Relaxed structures from a DFT study of Ag at the Σ9 (221)[1-10] symmetric tilt grain boundary in fcc Cu

They can include metastable forms and reference structures, such as a clean host or a free molecule. Learned potentials proposed many of the starting structures, and made any amorphous part.

A slab (AgCu159), relaxed in r2SCAN with the first 24 atoms held:
160
Lattice="5.0567 7.5851 0 -5.0567 7.5851 0 0 0 36.21" pbc="T T F"
Cu -3.795 8.882 16.549
Cu -1.267 8.882 16.549
Cu 1.262 8.882 16.549
Cu 3.79 8.882 16.549
Cu -2.531 6.708 17.066
Cu -0.002 6.707 17.066
Cu 2.526 6.708 17.066
Cu -0.002 14.293 17.066
Cu -1.267 4.665 17.564
Cu 1.262 4.665 17.564
Cu -1.267 12.25 17.564
Cu 1.262 12.25 17.564
Cu -0.002 0.872 18.65
Cu -2.531 8.457 18.65
Cu -0.002 8.457 18.65
Cu 2.526 8.457 18.65
Cu -1.267 2.915 19.148
Cu 1.262 2.915 19.148
Cu -1.267 10.5 19.148
Cu 1.262 10.5 19.148
Cu -2.531 5.089 19.665
Cu -0.002 5.089 19.665
Cu 2.526 5.089 19.665
Cu -0.002 12.674 19.665
Cu -2.523 6.701 6.48
Cu 0.005 6.701 6.48
Cu 2.533 6.701 6.48
Cu 0.005 14.286 6.48
Cu -1.259 4.629 6.991
Cu 1.269 4.629 6.991
Cu -1.259 12.214 6.991
Cu 1.269 12.214 6.991
Cu 0.005 2.544 7.544
Cu -2.523 10.129 7.544
Cu 0.005 10.129 7.544
Cu 2.533 10.129 7.544
Cu -3.788 8.055 8.107
Cu -1.259 8.055 8.107
Cu 1.269 8.055 8.107
Cu 3.798 8.055 8.107
Cu -2.523 5.918 8.774
Cu 0.005 5.918 8.774
Cu 2.534 5.918 8.774
Cu 0.005 13.503 8.774
Cu -1.26 3.784 9.338
Cu 1.269 3.784 9.338
Cu -1.26 11.369 9.338
Cu 1.269 11.369 9.338
Cu 0.005 1.676 9.927
Cu -2.524 9.261 9.927
Cu 0.005 9.261 9.927
Cu 2.533 9.261 9.927
Cu -3.789 7.174 10.536
Cu -1.26 7.174 10.537
Cu 1.268 7.175 10.536
Cu 3.796 7.174 10.536
Cu -2.526 5.055 11.121
Cu 0.003 5.055 11.121
Cu 2.531 5.055 11.121
Cu 0.003 12.64 11.121
Cu -1.262 2.94 11.711
Cu 1.266 2.94 11.711
Cu -1.262 10.525 11.711
Cu 1.266 10.525 11.711
Cu 0.002 0.848 12.33
Cu -2.526 8.433 12.33
Cu 0.002 8.433 12.33
Cu 2.53 8.433 12.33
Cu -3.79 6.33 12.911
Cu -1.262 6.33 12.911
Cu 1.266 6.33 12.911
Cu 3.795 6.33 12.911
Cu -2.527 4.203 13.486
Cu 0.001 4.203 13.486
Cu 2.53 4.203 13.486
Cu 0.001 11.788 13.486
Cu -1.263 2.108 14.117
Cu 1.265 2.108 14.117
Cu -1.263 9.694 14.117
Cu 1.265 9.694 14.117
Cu 0 0.017 14.721
Cu -2.528 7.602 14.721
Cu 0 7.603 14.721
Cu 2.528 7.602 14.721
Cu -1.265 5.471 15.246
Cu 1.264 5.471 15.246
Cu -1.264 13.056 15.246
Cu 1.264 13.056 15.246
Cu 0 3.353 15.889
Cu -2.529 10.938 15.889
Cu 0 10.938 15.889
Cu 2.528 10.938 15.889
Cu -3.794 7.146 20.326
Cu -1.265 7.146 20.326
Cu 1.263 7.145 20.323
Cu 3.792 7.145 20.323
Cu -0.001 1.679 20.967
Cu -2.53 9.263 20.97
Cu -0.002 9.264 20.967
Cu 2.527 9.263 20.966
Cu -1.265 3.81 21.492
Cu 1.263 3.809 21.494
Cu -1.266 11.394 21.494
Cu 1.262 11.395 21.492
Cu -2.529 5.903 22.098
Cu 0 5.902 22.095
Cu 2.527 5.901 22.095
Cu -0.002 13.487 22.095
Cu -3.794 7.998 22.731
Cu -1.265 7.997 22.731
Cu 1.263 7.996 22.724
Cu 3.791 7.996 22.724
Cu 0.001 2.535 23.304
Cu -2.529 10.119 23.311
Cu -0.002 10.12 23.304
Cu 2.528 10.122 23.299
Cu -1.264 4.641 23.879
Cu 1.265 4.639 23.884
Cu -1.267 12.224 23.884
Cu 1.261 12.227 23.879
Cu -2.529 6.739 24.505
Cu 0.001 6.737 24.5
Cu 2.528 6.735 24.498
Cu -0.002 14.322 24.5
Cu -3.792 8.844 25.109
Cu -1.266 8.844 25.109
Cu 1.264 8.846 25.09
Cu 3.792 8.846 25.09
Cu 0.004 3.379 25.674
Cu -2.528 10.962 25.689
Cu -0.004 10.964 25.674
Cu 2.529 10.969 25.665
Cu -1.262 5.475 26.272
Cu 1.267 5.475 26.278
Cu -1.265 13.06 26.278
Cu 1.265 13.06 26.271
Cu -2.528 7.574 26.906
Cu 0.001 7.577 26.884
Cu 2.529 7.577 26.875
Cu 0 15.162 26.884
Cu -1.265 2.127 27.429
Cu 1.268 9.712 27.429
Cu 1.266 2.122 27.467
Cu -1.263 9.708 27.467
Cu -2.527 4.264 28.076
Cu 0.002 4.26 28.074
Cu 2.529 4.265 28.095
Cu 0 11.845 28.073
Cu -3.822 6.294 28.665
Cu -1.232 6.294 28.665
Cu 1.274 6.33 28.673
Cu 3.785 6.33 28.673
Cu -0.055 0.852 29.23
Cu 0.057 8.438 29.23
Cu 2.529 8.433 29.221
Ag -2.527 8.369 29.545
Cu -1.276 2.94 29.722
Cu 1.278 10.525 29.722
Cu 1.225 3.008 29.754
Cu -1.223 10.593 29.754

A slab (Cu160), relaxed in r2SCAN with the first 24 atoms held:
160
Lattice="5.0567 7.5851 0 -5.0567 7.5851 0 0 0 36.21" pbc="T T F"
Cu -3.795 8.882 16.549
Cu -1.267 8.882 16.549
Cu 1.262 8.882 16.549
Cu 3.79 8.882 16.549
Cu -2.531 6.708 17.066
Cu -0.002 6.707 17.066
Cu 2.526 6.708 17.066
Cu -0.002 14.293 17.066
Cu -1.267 4.665 17.564
Cu 1.262 4.665 17.564
Cu -1.267 12.25 17.564
Cu 1.262 12.25 17.564
Cu -0.002 0.872 18.65
Cu -2.531 8.457 18.65
Cu -0.002 8.457 18.65
Cu 2.526 8.457 18.65
Cu -1.267 2.915 19.148
Cu 1.262 2.915 19.148
Cu -1.267 10.5 19.148
Cu 1.262 10.5 19.148
Cu -2.531 5.089 19.665
Cu -0.002 5.089 19.665
Cu 2.526 5.089 19.665
Cu -0.002 12.674 19.665
Cu -2.527 6.7 6.481
Cu 0.002 6.7 6.481
Cu 2.53 6.7 6.481
Cu 0.002 14.285 6.481
Cu -1.262 4.629 6.991
Cu 1.266 4.629 6.991
Cu -1.262 12.214 6.991
Cu 1.266 12.214 6.991
Cu 0.002 2.543 7.544
Cu -2.526 10.128 7.544
Cu 0.002 10.128 7.544
Cu 2.53 10.128 7.544
Cu -3.791 8.054 8.107
Cu -1.262 8.054 8.107
Cu 1.266 8.054 8.107
Cu 3.795 8.054 8.107
Cu -2.526 5.917 8.774
Cu 0.002 5.917 8.774
Cu 2.531 5.917 8.774
Cu 0.002 13.502 8.774
Cu -1.262 3.783 9.338
Cu 1.266 3.783 9.338
Cu -1.262 11.368 9.338
Cu 1.266 11.368 9.338
Cu 0.002 1.675 9.927
Cu -2.526 9.26 9.927
Cu 0.002 9.26 9.927
Cu 2.53 9.26 9.927
Cu -3.791 7.174 10.536
Cu -1.263 7.174 10.536
Cu 1.265 7.174 10.536
Cu 3.794 7.174 10.536
Cu -2.528 5.054 11.121
Cu 0 5.054 11.121
Cu 2.529 5.054 11.121
Cu 0 12.639 11.121
Cu -1.264 2.94 11.711
Cu 1.264 2.94 11.711
Cu -1.264 10.525 11.711
Cu 1.264 10.525 11.711
Cu 0 0.847 12.33
Cu -2.529 8.432 12.33
Cu 0 8.432 12.33
Cu 2.528 8.432 12.33
Cu -3.792 6.329 12.911
Cu -1.264 6.329 12.911
Cu 1.265 6.329 12.911
Cu 3.793 6.329 12.911
Cu -2.529 4.203 13.486
Cu 0 4.203 13.486
Cu 2.528 4.203 13.486
Cu 0 11.788 13.486
Cu -1.264 2.108 14.117
Cu 1.264 2.108 14.117
Cu -1.264 9.693 14.117
Cu 1.264 9.693 14.117
Cu -0.001 0.017 14.721
Cu -2.53 7.602 14.721
Cu -0.001 7.602 14.721
Cu 2.527 7.602 14.721
Cu -1.265 5.47 15.246
Cu 1.263 5.471 15.246
Cu -1.265 13.056 15.246
Cu 1.263 13.056 15.246
Cu -0.001 3.353 15.889
Cu -2.529 10.938 15.889
Cu -0.001 10.938 15.889
Cu 2.527 10.938 15.889
Cu -3.792 7.146 20.325
Cu -1.264 7.146 20.325
Cu 1.265 7.146 20.325
Cu 3.793 7.146 20.325
Cu 0.001 1.679 20.968
Cu -2.527 9.264 20.968
Cu 0.001 9.265 20.968
Cu 2.53 9.264 20.968
Cu -1.262 3.811 21.493
Cu 1.266 3.811 21.493
Cu -1.262 11.396 21.493
Cu 1.266 11.397 21.493
Cu -2.525 5.903 22.097
Cu 0.004 5.903 22.097
Cu 2.532 5.903 22.097
Cu 0.004 13.488 22.097
Cu -3.788 7.998 22.728
Cu -1.26 7.998 22.728
Cu 1.269 7.998 22.728
Cu 3.797 7.998 22.728
Cu 0.006 2.54 23.303
Cu -2.522 10.125 23.303
Cu 0.006 10.125 23.303
Cu 2.535 10.125 23.303
Cu -1.258 4.644 23.885
Cu 1.271 4.644 23.885
Cu -1.258 12.229 23.885
Cu 1.271 12.229 23.885
Cu -2.521 6.736 24.504
Cu 0.007 6.737 24.504
Cu 2.536 6.736 24.504
Cu 0.007 14.322 24.504
Cu -3.784 8.851 25.094
Cu -1.256 8.851 25.093
Cu 1.272 8.851 25.093
Cu 3.801 8.851 25.093
Cu 0.01 3.386 25.678
Cu -2.519 10.971 25.678
Cu 0.01 10.971 25.678
Cu 2.538 10.971 25.678
Cu -1.253 5.473 26.288
Cu 1.275 5.473 26.288
Cu -1.253 13.058 26.288
Cu 1.275 13.058 26.288
Cu -5.045 7.581 26.877
Cu -2.517 7.581 26.877
Cu 0.011 7.581 26.877
Cu 2.54 7.581 26.877
Cu -1.252 2.13 27.44
Cu 1.276 2.13 27.44
Cu -1.252 9.715 27.439
Cu 1.276 9.716 27.44
Cu -2.516 4.268 28.108
Cu 0.012 4.268 28.108
Cu 2.54 4.267 28.108
Cu 0.012 11.853 28.108
Cu -3.78 6.341 28.671
Cu -1.252 6.341 28.671
Cu 1.276 6.341 28.671
Cu 3.805 6.341 28.671
Cu 0.012 0.842 29.224
Cu -2.516 8.428 29.224
Cu 0.012 8.428 29.224
Cu 2.541 8.428 29.224
Cu -1.252 2.914 29.735
Cu 1.276 2.914 29.735
Cu -1.252 10.499 29.735
Cu 1.277 10.499 29.735
